Relaxed surfaces of Cu6Sn5 (C2/c)

Miller indices refer to the conventional cell with roughly a = 11.0 Å, b = 7.3 Å, c = 9.8 Å, beta = 98.8°. A slab's termination, or an adsorbate's site, needn't be the most stable one. Unless it was free, the lattice is the bulk crystal's, which may come from another functional.

A (102) slab (48 Cu and 40 Sn atoms), relaxed in RPBE:
88
Lattice="7.4741 0 0 0 25.9989 0 0 0 21.1804" pbc="T T F"
Sn 2.665 6.426 7.102
Sn 4.81 19.425 7.102
Sn 2.623 1.529 7.328
Sn 4.927 8.936 7.272
Sn 4.851 14.528 7.328
Sn 2.547 21.935 7.272
Cu 0.085 2.683 7.444
Sn 5.004 3.903 7.405
Sn 2.176 11.735 7.371
Cu 4.878 11.741 7.439
Cu 7.389 15.682 7.444
Sn 2.47 16.902 7.405
Cu 2.596 24.741 7.439
Sn 5.298 24.735 7.371
Cu 7.179 10.439 7.546
Cu 7.146 12.995 7.483
Cu 0.295 23.439 7.546
Cu 0.328 25.994 7.483
Cu 0.06 5.227 7.629
Cu 7.458 7.822 7.607
Cu 7.414 18.227 7.629
Cu 0.016 20.821 7.607
Sn 6.211 1.259 9.213
Sn 1.263 14.259 9.213
Cu 3.593 7.814 9.421
Cu 3.711 10.445 9.41
Cu 3.881 20.813 9.421
Cu 3.763 23.444 9.41
Cu 3.65 5.209 9.51
Cu 1.337 6.537 9.527
Sn 6.02 6.517 9.514
Sn 1.238 9.324 9.474
Cu 3.824 18.208 9.51
Sn 1.454 19.516 9.514
Cu 6.137 19.537 9.527
Sn 6.236 22.324 9.474
Cu 3.773 0.026 9.567
Cu 3.814 2.606 9.621
Sn 1.325 3.741 9.565
Cu 3.701 13.026 9.567
Cu 3.66 15.605 9.621
Sn 6.149 16.741 9.565
Sn 6.178 11.779 9.826
Sn 1.296 24.779 9.826
Sn 5.033 9.065 11.355
Sn 2.441 22.064 11.355
Sn 5.062 4.103 11.616
Cu 0.077 5.239 11.559
Cu 0.036 7.818 11.613
Sn 2.412 17.103 11.616
Cu 7.397 18.238 11.559
Cu 7.438 20.818 11.613
Sn 2.283 1.328 11.666
Cu 5.074 1.307 11.654
Cu 7.387 2.636 11.671
Sn 2.499 11.52 11.706
Cu 2.4 14.306 11.654
Sn 5.191 14.327 11.666
Cu 0.087 15.635 11.671
Sn 4.975 24.519 11.706
Cu 7.33 0.031 11.759
Cu 0.026 10.399 11.77
Cu 0.144 13.03 11.759
Cu 7.448 23.398 11.77
Sn 2.474 6.585 11.967
Sn 5 19.584 11.967
Cu 3.721 0.023 13.573
Cu 3.797 2.617 13.552
Cu 4.032 10.405 13.635
Cu 3.753 13.022 13.573
Cu 3.677 15.617 13.552
Cu 3.442 23.404 13.635
Cu 3.822 5.162 13.736
Cu 4.065 7.849 13.697
Cu 6.333 9.103 13.741
Cu 3.652 18.161 13.736
Cu 3.409 20.848 13.697
Cu 1.141 22.102 13.741
Sn 1.267 3.942 13.775
Sn 1.561 9.108 13.81
Sn 6.208 16.941 13.775
Sn 5.913 22.108 13.81
Sn 6.36 6.316 13.852
Sn 6.284 11.908 13.908
Sn 1.114 19.315 13.852
Sn 1.19 24.907 13.908
Sn 6.402 1.418 14.078
Sn 1.073 14.418 14.078

A (102) slab with H added as an adsorbate (48 Cu, 1 H and 40 Sn atoms), relaxed in RPBE with the first 44 atoms held:
89
Lattice="7.4741 0 0 0 25.9989 0 0 0 21.1804" pbc="T T F"
Sn 2.665 6.426 5.852
Sn 4.81 19.425 5.852
Sn 4.927 8.936 6.022
Sn 2.547 21.935 6.022
Sn 2.623 1.529 6.078
Sn 2.176 11.735 6.121
Sn 4.851 14.528 6.078
Sn 5.298 24.735 6.121
Cu 0.085 2.683 6.194
Sn 5.004 3.903 6.155
Cu 4.878 11.741 6.189
Cu 7.146 12.995 6.233
Cu 7.389 15.682 6.194
Sn 2.47 16.902 6.155
Cu 2.596 24.741 6.189
Cu 0.328 25.994 6.233
Cu 7.179 10.439 6.296
Cu 0.295 23.439 6.296
Cu 0.06 5.227 6.379
Cu 7.458 7.822 6.357
Cu 7.414 18.227 6.379
Cu 0.016 20.821 6.357
Sn 6.211 1.259 7.963
Sn 1.263 14.259 7.963
Cu 3.593 7.814 8.171
Sn 1.238 9.324 8.224
Cu 3.711 10.445 8.16
Cu 3.881 20.813 8.171
Sn 6.236 22.324 8.224
Cu 3.763 23.444 8.16
Cu 3.773 0.026 8.317
Sn 1.325 3.741 8.315
Cu 3.65 5.209 8.26
Cu 1.337 6.537 8.277
Sn 6.02 6.517 8.264
Cu 3.701 13.026 8.317
Sn 6.149 16.741 8.315
Cu 3.824 18.208 8.26
Sn 1.454 19.516 8.264
Cu 6.137 19.537 8.277
Cu 3.814 2.606 8.371
Cu 3.66 15.605 8.371
Sn 6.178 11.779 8.576
Sn 1.296 24.779 8.576
Sn 5.042 9.076 10.088
Sn 2.432 22.061 10.102
Sn 5.071 4.096 10.35
Cu 0.071 5.233 10.309
Sn 2.435 17.122 10.315
Cu 7.443 18.245 10.258
Sn 2.282 1.32 10.39
Cu 5.073 1.29 10.4
Cu 7.39 2.629 10.427
Cu 0.037 7.809 10.362
Sn 2.496 11.519 10.435
Cu 2.413 14.324 10.438
Cu 0.117 15.636 10.399
Cu 7.399 20.803 10.373
Cu 7.324 0.02 10.506
Cu 0.027 10.397 10.514
Cu 0.131 13.045 10.471
Sn 5.169 14.397 10.475
Cu 7.444 23.383 10.519
Sn 4.975 24.495 10.45
Sn 2.475 6.563 10.698
Sn 4.971 19.467 10.725
Cu 3.722 0.012 12.317
Cu 3.798 2.605 12.295
Cu 3.733 13.005 12.337
Cu 4.069 7.839 12.43
Cu 4.025 10.393 12.377
Cu 3.587 15.598 12.423
Cu 3.44 23.375 12.384
Sn 1.264 3.948 12.531
Cu 3.824 5.148 12.484
Cu 6.34 9.086 12.474
Sn 6.38 17.008 12.545
Cu 3.407 20.815 12.451
Cu 1.124 22.096 12.478
Sn 6.362 6.304 12.61
Sn 1.564 9.088 12.551
Sn 6.266 11.895 12.633
Cu 3.658 18.108 12.597
Sn 1.108 19.339 12.607
Sn 5.899 22.054 12.554
Sn 1.201 24.898 12.644
Sn 6.407 1.397 12.823
Sn 1.004 14.317 12.831
H 3.356 16.789 13.55

A (102) slab with H added as an adsorbate (48 Cu, 1 H and 40 Sn atoms), relaxed in RPBE with the first 44 atoms held:
89
Lattice="7.4741 0 0 0 25.9989 0 0 0 21.1804" pbc="T T F"
Sn 2.665 6.426 5.852
Sn 4.81 19.425 5.852
Sn 4.927 8.936 6.022
Sn 2.547 21.935 6.022
Sn 2.623 1.529 6.078
Sn 2.176 11.735 6.121
Sn 4.851 14.528 6.078
Sn 5.298 24.735 6.121
Cu 0.085 2.683 6.194
Sn 5.004 3.903 6.155
Cu 4.878 11.741 6.189
Cu 7.146 12.995 6.233
Cu 7.389 15.682 6.194
Sn 2.47 16.902 6.155
Cu 2.596 24.741 6.189
Cu 0.328 25.994 6.233
Cu 7.179 10.439 6.296
Cu 0.295 23.439 6.296
Cu 0.06 5.227 6.379
Cu 7.458 7.822 6.357
Cu 7.414 18.227 6.379
Cu 0.016 20.821 6.357
Sn 6.211 1.259 7.963
Sn 1.263 14.259 7.963
Cu 3.593 7.814 8.171
Sn 1.238 9.324 8.224
Cu 3.711 10.445 8.16
Cu 3.881 20.813 8.171
Sn 6.236 22.324 8.224
Cu 3.763 23.444 8.16
Cu 3.773 0.026 8.317
Sn 1.325 3.741 8.315
Cu 3.65 5.209 8.26
Cu 1.337 6.537 8.277
Sn 6.02 6.517 8.264
Cu 3.701 13.026 8.317
Sn 6.149 16.741 8.315
Cu 3.824 18.208 8.26
Sn 1.454 19.516 8.264
Cu 6.137 19.537 8.277
Cu 3.814 2.606 8.371
Cu 3.66 15.605 8.371
Sn 6.178 11.779 8.576
Sn 1.296 24.779 8.576
Sn 5.041 9.069 10.091
Sn 2.447 22.07 10.053
Cu 0.065 5.237 10.309
Cu 7.383 18.234 10.294
Sn 2.276 1.329 10.387
Cu 5.053 1.284 10.397
Cu 7.383 2.638 10.428
Sn 5.062 4.095 10.358
Cu 0.037 7.813 10.36
Sn 2.489 11.513 10.447
Cu 2.393 14.306 10.4
Sn 5.183 14.323 10.394
Cu 0.072 15.634 10.445
Sn 2.395 17.096 10.351
Cu 7.463 20.809 10.397
Cu 7.304 0.043 10.469
Cu 0.023 10.393 10.516
Cu 0.143 13.03 10.498
Cu 0.005 23.393 10.541
Sn 4.973 24.475 10.477
Sn 2.472 6.562 10.703
Sn 4.986 19.609 10.707
Cu 3.715 0.015 12.322
Cu 3.783 2.606 12.3
Cu 3.742 13.023 12.321
Cu 3.669 15.618 12.3
Cu 4.064 7.842 12.434
Cu 4.03 10.396 12.375
Sn 1.258 3.961 12.536
Cu 3.824 5.15 12.49
Cu 6.338 9.093 12.479
Sn 6.185 16.959 12.532
Cu 3.637 18.168 12.483
Cu 3.429 20.826 12.514
Cu 1.165 22.096 12.505
Cu 3.457 23.404 12.463
Sn 6.361 6.311 12.607
Sn 1.563 9.094 12.556
Sn 6.272 11.905 12.641
Sn 1.08 19.23 12.602
Sn 5.97 22.088 12.579
Sn 1.166 24.983 12.615
Sn 6.388 1.42 12.816
Sn 1.071 14.387 12.824
H 2.652 22.123 13.381

A (102) slab with H added as an adsorbate (48 Cu, 1 H and 40 Sn atoms), relaxed in RPBE with the first 44 atoms held:
89
Lattice="7.4741 0 0 0 25.9989 0 0 0 21.1804" pbc="T T F"
Sn 2.665 6.426 5.852
Sn 4.81 19.425 5.852
Sn 4.927 8.936 6.022
Sn 2.547 21.935 6.022
Sn 2.623 1.529 6.078
Sn 2.176 11.735 6.121
Sn 4.851 14.528 6.078
Sn 5.298 24.735 6.121
Cu 0.085 2.683 6.194
Sn 5.004 3.903 6.155
Cu 4.878 11.741 6.189
Cu 7.146 12.995 6.233
Cu 7.389 15.682 6.194
Sn 2.47 16.902 6.155
Cu 2.596 24.741 6.189
Cu 0.328 25.994 6.233
Cu 7.179 10.439 6.296
Cu 0.295 23.439 6.296
Cu 0.06 5.227 6.379
Cu 7.458 7.822 6.357
Cu 7.414 18.227 6.379
Cu 0.016 20.821 6.357
Sn 6.211 1.259 7.963
Sn 1.263 14.259 7.963
Cu 3.593 7.814 8.171
Sn 1.238 9.324 8.224
Cu 3.711 10.445 8.16
Cu 3.881 20.813 8.171
Sn 6.236 22.324 8.224
Cu 3.763 23.444 8.16
Cu 3.773 0.026 8.317
Sn 1.325 3.741 8.315
Cu 3.65 5.209 8.26
Cu 1.337 6.537 8.277
Sn 6.02 6.517 8.264
Cu 3.701 13.026 8.317
Sn 6.149 16.741 8.315
Cu 3.824 18.208 8.26
Sn 1.454 19.516 8.264
Cu 6.137 19.537 8.277
Cu 3.814 2.606 8.371
Cu 3.66 15.605 8.371
Sn 6.178 11.779 8.576
Sn 1.296 24.779 8.576
Sn 5.05 9.071 10.09
Sn 2.426 22.064 10.087
Sn 5.09 4.09 10.333
Cu 0.075 5.231 10.298
Cu 7.403 18.228 10.31
Cu 5.083 1.308 10.429
Cu 7.429 2.614 10.422
Cu 0.042 7.815 10.357
Sn 2.501 11.512 10.44
Cu 2.404 14.298 10.401
Sn 5.191 14.327 10.386
Cu 0.083 15.632 10.428
Sn 2.403 17.096 10.354
Cu 7.43 20.8 10.351
Sn 4.952 24.508 10.414
Cu 7.295 0.023 10.511
Sn 2.306 1.249 10.488
Cu 0.03 10.404 10.514
Cu 0.15 13.033 10.499
Cu 7.439 23.386 10.515
Sn 2.479 6.57 10.708
Sn 4.993 19.536 10.694
Cu 3.819 2.655 12.288
Cu 3.758 13.021 12.315
Cu 3.677 15.607 12.301
Cu 4.087 7.863 12.434
Cu 4.047 10.408 12.373
Cu 3.406 20.822 12.434
Cu 3.446 23.364 12.38
Cu 3.765 25.982 12.429
Sn 1.363 4.027 12.47
Cu 3.89 5.196 12.477
Sn 1.579 9.106 12.536
Cu 6.355 9.111 12.479
Sn 6.207 16.948 12.539
Cu 3.64 18.144 12.493
Sn 5.911 22.049 12.531
Cu 1.131 22.074 12.475
Sn 6.385 6.328 12.604
Sn 1.103 19.303 12.609
Sn 1.202 24.884 12.622
Sn 6.286 11.916 12.65
Sn 1.068 14.404 12.822
Sn 6.317 1.207 12.97
H 4.931 25.732 13.517

A (102) slab (60 Cu and 50 Sn atoms), relaxed in r2SCAN:
110
Lattice="7.2752 0 0 0 25.3756 0 0 0 23.1139" pbc="T T F"
Sn 4.78 3.806 7.141
Sn 2.496 16.494 7.141
Sn 2.486 6.186 7.313
Sn 2.491 11.644 7.291
Sn 4.789 18.873 7.313
Sn 4.784 24.332 7.291
Sn 2.427 1.24 7.416
Cu 2.531 8.921 7.444
Sn 5.142 8.898 7.407
Sn 4.849 13.928 7.416
Sn 2.133 21.586 7.407
Cu 4.744 21.609 7.444
Cu 7.23 0.064 7.457
Cu 0.281 7.646 7.536
Cu 0.287 10.131 7.533
Cu 0.045 12.752 7.457
Cu 6.994 20.334 7.536
Cu 6.989 22.818 7.533
Cu 7.27 2.566 7.627
Cu 0.035 5.082 7.623
Cu 0.005 15.254 7.627
Cu 7.24 17.769 7.623
Sn 6.011 11.391 9.204
Sn 1.264 24.079 9.204
Cu 3.752 2.543 9.413
Cu 3.812 5.079 9.409
Sn 6.092 6.556 9.415
Cu 3.682 7.651 9.395
Cu 3.523 15.23 9.413
Cu 3.463 17.767 9.409
Sn 1.183 19.244 9.415
Cu 3.594 20.338 9.395
Sn 6.011 1.124 9.47
Sn 1.456 3.827 9.473
Cu 6.036 3.842 9.533
Cu 3.637 10.179 9.48
Cu 3.65 12.682 9.546
Sn 1.264 13.811 9.47
Cu 1.239 16.529 9.533
Sn 5.819 16.515 9.473
Cu 3.638 22.867 9.48
Cu 3.625 25.37 9.546
Sn 1.268 8.909 9.739
Sn 6.008 21.597 9.739
Sn 2.471 6.314 11.307
Sn 4.804 19.002 11.307
Sn 2.469 1.448 11.515
Cu 0.011 2.573 11.458
Cu 7.119 12.681 11.473
Sn 4.807 14.135 11.515
Cu 7.264 15.261 11.458
Cu 0.156 25.369 11.473
Cu 0 5.083 11.557
Sn 4.807 8.718 11.599
Cu 7.119 10.172 11.64
Sn 2.22 11.426 11.557
Cu 4.855 11.426 11.557
Cu 0 17.77 11.557
Sn 2.469 21.405 11.599
Cu 0.156 22.86 11.64
Cu 2.42 24.114 11.557
Sn 5.055 24.114 11.557
Cu 7.264 7.592 11.656
Cu 0.011 20.28 11.656
Sn 4.804 3.851 11.807
Sn 2.471 16.539 11.807
Sn 6.008 1.256 13.375
Sn 1.268 13.944 13.375
Cu 1.239 6.324 13.581
Sn 5.819 6.338 13.641
Sn 1.264 9.042 13.644
Cu 3.65 10.171 13.568
Cu 3.637 12.674 13.634
Sn 1.456 19.026 13.641
Cu 6.036 19.011 13.581
Sn 6.011 21.729 13.644
Cu 3.625 22.859 13.568
Cu 3.638 25.362 13.634
Cu 3.594 2.515 13.719
Sn 1.183 3.609 13.699
Cu 3.463 5.086 13.705
Cu 3.523 7.623 13.701
Cu 3.682 15.202 13.719
Sn 6.092 16.297 13.699
Cu 3.812 17.774 13.705
Cu 3.752 20.31 13.701
Sn 6.011 11.462 13.91
Sn 1.264 24.15 13.91
Cu 7.24 5.084 15.491
Cu 0.005 7.599 15.487
Cu 0.035 17.771 15.491
Cu 7.27 20.287 15.487
Cu 6.989 0.035 15.581
Cu 6.994 2.519 15.578
Cu 0.287 12.722 15.581
Cu 0.281 15.207 15.578
Cu 4.744 1.244 15.67
Sn 2.133 1.267 15.707
Sn 4.849 8.925 15.698
Cu 0.045 10.101 15.657
Cu 2.531 13.932 15.67
Sn 5.142 13.955 15.707
Sn 2.427 21.613 15.698
Cu 7.23 22.789 15.657
Sn 4.789 3.98 15.8
Sn 2.491 11.209 15.823
Sn 2.486 16.667 15.8
Sn 4.784 23.896 15.823
Sn 2.496 6.359 15.973
Sn 4.78 19.047 15.973

A (132) slab (60 Cu and 50 Sn atoms), relaxed in r2SCAN:
110
Lattice="12.4992 0 0 -4.3803 14.7923 0 0 0 23.0902" pbc="T T F"
Sn 5.681 2.894 7.084
Sn 2.434 3.057 7.183
Sn -1.682 9.264 7.248
Sn 10.132 5.587 7.3
Sn 6.277 6.095 7.284
Cu 8.537 7.652 7.377
Sn 1.454 8.462 7.362
Cu 3.612 10.06 7.447
Cu -2.236 11.876 7.386
Sn 2.154 12.232 7.419
Cu -0.211 13.42 7.403
Sn -2.611 14.604 7.426
Sn 10.716 0.379 7.501
Cu 10.402 2.985 7.516
Cu 6.106 8.791 7.516
Cu 8.266 10.149 7.46
Sn 5.916 11.452 7.462
Cu 6.206 0.121 7.555
Cu 8.249 1.613 7.572
Cu 3.961 7.514 7.587
Cu 0.008 4.365 7.653
Cu 2.003 5.868 7.685
Sn -0.443 11.595 9.222
Cu 8.175 6.016 9.292
Cu 10.245 7.553 9.318
Sn 8.533 12.023 9.263
Sn 3.759 14.403 9.309
Sn 4.292 0.264 9.409
Cu 6.498 1.824 9.431
Cu 4.08 2.987 9.43
Sn 8.7 3.444 9.398
Cu 6.175 4.379 9.4
Cu 4.029 11.776 9.436
Cu 2.004 1.543 9.521
Sn -0.474 2.523 9.517
Sn 3.894 5.718 9.506
Sn 0.091 6.322 9.484
Cu -0.147 8.949 9.533
Cu 1.962 10.314 9.478
Cu 6.113 13.25 9.467
Cu -4.343 14.712 9.531
Cu 1.706 4.133 9.565
Sn 7.753 8.702 9.658
Sn 4.434 9.09 9.713
Cu 6.226 0.044 11.307
Sn 9.921 5.802 11.284
Cu 8.227 1.591 11.377
Sn 6.599 6.054 11.393
Sn 10.624 0.39 11.541
Cu -0.073 4.445 11.545
Cu 2.027 5.835 11.537
Sn 1.73 8.5 11.55
Sn -2.029 9.084 11.523
Cu -2.263 11.841 11.545
Sn 2.356 12.186 11.493
Cu 7.808 13.054 11.53
Cu -0.18 13.229 11.453
Cu 10.327 3.055 11.553
Cu 8.153 10.453 11.637
Cu 0.165 10.629 11.561
Sn 5.617 11.497 11.598
Sn -2.497 14.599 11.567
Sn 5.755 2.836 11.697
Cu 4.127 7.299 11.714
Sn 2.432 3.088 11.807
Cu 6.127 8.846 11.783
Sn 4.601 0.188 13.432
Sn 3.539 14.592 13.377
Cu 10.647 4.757 13.525
Sn -0.237 2.568 13.606
Sn 8.459 3.172 13.584
Sn 0.328 6.367 13.573
Cu -2.15 7.347 13.569
Cu -0.183 8.971 13.559
Cu 1.86 10.433 13.623
Cu 6.012 13.368 13.612
Cu 8.12 14.733 13.557
Cu 6.178 4.511 13.691
Sn 3.654 5.446 13.693
Cu 8.274 5.903 13.66
Cu 5.855 7.066 13.659
Sn 8.062 8.626 13.681
Cu 3.944 11.907 13.654
Cu 2.109 1.337 13.772
Cu 4.179 2.874 13.798
Sn 4.214 9.279 13.781
Sn -0.56 11.66 13.828
Sn 8.416 12.088 13.868
Cu 10.351 3.022 15.405
Cu -0.154 4.525 15.437
Cu 8.392 1.376 15.503
Cu 4.104 7.277 15.519
Cu 6.148 8.769 15.536
Cu 6.248 0.1 15.575
Cu 1.952 5.905 15.575
Sn 1.638 8.512 15.59
Sn 2.057 12.23 15.628
Cu -0.293 13.533 15.63
Cu 4.362 13.622 15.643
Sn 10.899 0.428 15.728
Cu 3.816 1.239 15.714
Sn -1.915 9.078 15.664
Cu 8.184 10.263 15.687
Sn 5.82 11.45 15.671
Cu -2.29 11.806 15.705
Sn 6.076 2.795 15.806
Sn 2.221 3.303 15.79
Sn -2.844 14.419 15.842
Sn 9.919 5.833 15.907
Sn 6.673 5.996 16.006

A (112) slab (36 Cu and 30 Sn atoms), relaxed in r2SCAN:
66
Lattice="6.5878 0 0 0.2214 16.1876 0 0 0 24.384" pbc="T T F"
Sn 3.115 13.76 7.313
Sn 4.489 7.274 7.383
Sn 0.438 10.656 7.423
Sn 1.748 4.088 7.538
Cu 2.459 8.965 7.529
Sn 5.586 0.756 7.601
Cu 2.187 6.611 8.529
Cu 0.206 8.218 8.474
Cu 4.691 9.72 8.462
Cu 1.318 1.616 8.58
Cu 4.056 4.94 8.632
Cu 6.037 3.239 8.65
Cu 2.746 11.349 8.658
Cu 0.874 12.976 8.702
Cu 5.369 14.517 8.739
Cu 3.494 16.096 8.738
Sn 3.642 2.416 9.425
Sn 6.456 5.773 9.433
Sn 5.177 12.03 9.613
Sn 1.064 15.442 9.63
Sn 2.425 8.986 10.038
Cu 3.135 13.75 9.95
Sn 5.656 8.828 10.779
Sn 0.546 2.393 10.995
Cu 5.045 4.109 10.983
Sn 2.965 5.84 10.961
Sn 1.663 11.986 11.17
Sn 4.586 15.524 11.216
Cu 2.834 3.337 11.986
Cu 0.694 4.895 12.028
Cu 0.094 0.05 12.198
Cu 4.799 1.776 12.222
Cu 5.363 6.488 12.192
Cu 5.926 11.201 12.162
Cu 4.043 12.927 12.186
Cu 2.179 14.582 12.192
Cu 3.443 8.082 12.356
Cu 1.304 9.64 12.398
Sn 2.474 0.99 13.214
Sn 6.36 13.64 13.168
Sn 1.172 7.137 13.423
Cu 5.681 8.868 13.401
Sn 3.591 10.584 13.389
Sn 5.069 4.149 13.605
Sn 1.713 3.991 14.346
Cu 1.224 15.414 14.434
Sn 5.548 0.947 14.772
Sn 3.295 13.723 14.754
Sn 4.269 7.203 14.951
Sn 0.495 10.56 14.959
Cu 0.865 13.068 15.646
Cu 5.578 14.648 15.646
Cu 3.264 0.001 15.682
Cu 1.391 1.627 15.726
Cu 4.688 9.738 15.734
Cu 6.67 8.037 15.752
Cu 2.819 11.361 15.804
Cu 6.034 3.256 15.922
Cu 3.932 4.759 15.91
Cu 1.95 6.366 15.855
Sn 2.389 8.889 16.846
Sn 5.139 12.221 16.783
Cu 1.678 4.012 16.855
Sn 3.699 2.321 16.961
Sn 6.236 5.703 17.001
Sn 1.244 15.404 17.071

A (001) slab (48 Cu and 40 Sn atoms), relaxed in r2SCAN with the first 48 atoms held:
88
Lattice="6.5878 0 0 1.4466 12.131 0 0 0 33.7253" pbc="T T F"
Cu 3.437 2.047 12.001
Cu 7.454 8.113 12.001
Sn 1.182 0.576 12.336
Sn 5.199 6.642 12.336
Cu 1.363 3.243 12.924
Cu 5.38 9.308 12.924
Cu 5.706 1.995 13.377
Sn 1.687 5.874 13.377
Cu 3.135 8.06 13.377
Sn 5.704 11.939 13.377
Cu 5.979 4.548 13.83
Cu 3.408 10.614 13.83
Sn 3.594 3.341 14.417
Sn 7.611 9.407 14.417
Cu 4.069 5.992 14.752
Cu 1.498 12.057 14.752
Sn 0.544 2.583 15.522
Sn 4.561 8.649 15.522
Cu 4.75 1.217 15.807
Cu 2.179 7.283 15.807
Sn 6.386 5.917 16.093
Sn 3.815 11.982 16.093
Cu 2.861 2.508 16.863
Cu 6.878 8.573 16.863
Sn 3.335 5.158 17.198
Sn 7.353 11.224 17.198
Cu 0.951 3.951 17.785
Cu 4.968 10.017 17.785
Cu 3.795 0.44 18.238
Sn 5.242 2.626 18.238
Cu 1.224 6.505 18.238
Sn 2.672 8.691 18.238
Cu 5.567 5.257 18.691
Cu 2.996 11.323 18.691
Sn 1.73 1.858 19.279
Sn 5.748 7.924 19.279
Cu 6.063 0.387 19.614
Cu 3.492 6.453 19.614
Sn 1.238 4.963 20.383
Sn 5.255 11.028 20.383
Cu 4.137 1.623 20.669
Cu 1.567 7.688 20.669
Sn 4.466 4.348 20.954
Sn 1.895 10.414 20.954
Cu 2.212 2.859 21.724
Cu 6.229 8.924 21.724
Sn 6.544 1.387 22.059
Sn 3.974 7.453 22.059
Cu 1.653 7.907 7.547
Sn 1.967 10.498 7.481
Sn 4.414 4.192 7.604
Cu 6.28 9.259 8.234
Cu 2.128 3.196 8.268
Sn 6.5 1.771 8.464
Sn 4.051 7.845 8.459
Cu 2.43 5.709 8.566
Cu 6.52 11.741 8.621
Cu 6.723 4.436 8.934
Cu 4.257 10.543 8.928
Sn 3.039 1.069 9.373
Sn 6.93 7.019 9.555
Cu 4.691 5.607 9.945
Cu 2.211 11.696 9.953
Sn 2.489 4.164 10.699
Sn 6.55 10.232 10.716
Cu 5.387 0.827 10.96
Cu 2.808 6.89 10.969
Sn 5.705 3.482 11.189
Sn 3.177 9.542 11.164
Cu 6.775 4.021 22.745
Cu 4.156 10.095 22.658
Cu 4.464 2.842 23.048
Cu 1.897 8.901 23.043
Sn 3.166 0.535 23.149
Sn 7.11 6.642 23.087
Cu 4.787 5.359 23.464
Cu 2.19 11.435 23.548
Cu 1.14 2.155 24.22
Sn 6.352 10.234 24.367
Sn 2.489 4.346 24.482
Cu 3.006 6.914 24.494
Cu 5.544 0.791 24.564
Cu 7.543 8.083 25.248
Cu 3.399 1.976 25.301
Sn 3.314 9.511 25.294
Sn 5.619 3.468 25.45
Sn 5.364 6.697 25.76
Sn 1.275 0.343 26.111

A (010) slab (36 Cu and 30 Sn atoms), relaxed in r2SCAN:
66
Lattice="9.8331 0 0 1.6416 10.8614 0 0 0 24.448" pbc="T T F"
Sn 7.375 0 7.217
Sn 10.104 4.329 7.531
Sn 6.287 6.532 7.531
Cu 2.458 0 7.622
Sn 3.834 2.232 7.599
Sn 2.724 8.629 7.599
Cu 7.573 4.35 8.476
Cu 8.818 6.511 8.476
Cu 0.03 0.008 8.643
Cu 6.27 2.072 8.632
Cu 10.121 8.789 8.632
Cu 6.528 10.853 8.643
Cu 1.407 2.126 8.664
Cu 5.151 8.735 8.664
Cu 2.643 4.311 8.8
Cu 3.916 6.551 8.8
Sn 8.767 2.282 9.526
Sn 7.624 8.58 9.526
Sn 5.213 4.311 9.593
Sn 1.346 6.55 9.593
Cu 7.375 0 9.839
Sn 2.458 0 10.122
Sn 8.196 5.431 10.799
Sn 5.372 1.187 11.086
Sn 1.861 3.134 11.121
Cu 3.279 5.431 11.072
Sn 4.697 7.727 11.121
Sn 11.019 9.675 11.086
Cu 8.018 1.145 11.969
Cu 8.374 9.717 11.969
Cu 9.256 3.337 12.179
Cu 0.821 5.431 12.224
Cu 5.737 5.431 12.224
Cu 7.135 7.524 12.179
Cu 4.34 3.337 12.269
Cu 2.218 7.524 12.269
Cu 3.101 1.145 12.479
Cu 3.457 9.717 12.479
Sn 6.777 3.134 13.327
Sn 9.614 7.727 13.327
Sn 0.456 1.187 13.362
Cu 8.196 5.431 13.376
Sn 6.103 9.675 13.362
Sn 3.279 5.431 13.649
Sn 7.375 0 14.326
Cu 2.458 0 14.609
Sn 3.851 2.282 14.922
Sn 10.129 4.311 14.855
Sn 6.262 6.55 14.855
Sn 2.707 8.58 14.922
Cu 7.559 4.311 15.648
Cu 8.832 6.551 15.648
Cu 4.946 0.008 15.805
Cu 1.354 2.072 15.816
Cu 6.324 2.126 15.784
Cu 10.067 8.735 15.784
Cu 5.204 8.789 15.816
Cu 11.445 10.853 15.805
Cu 2.656 4.35 15.972
Cu 3.902 6.511 15.972
Cu 7.375 0 16.826
Sn 8.75 2.232 16.849
Sn 7.641 8.629 16.849
Sn 5.187 4.329 16.917
Sn 1.371 6.532 16.917
Sn 2.458 0 17.231
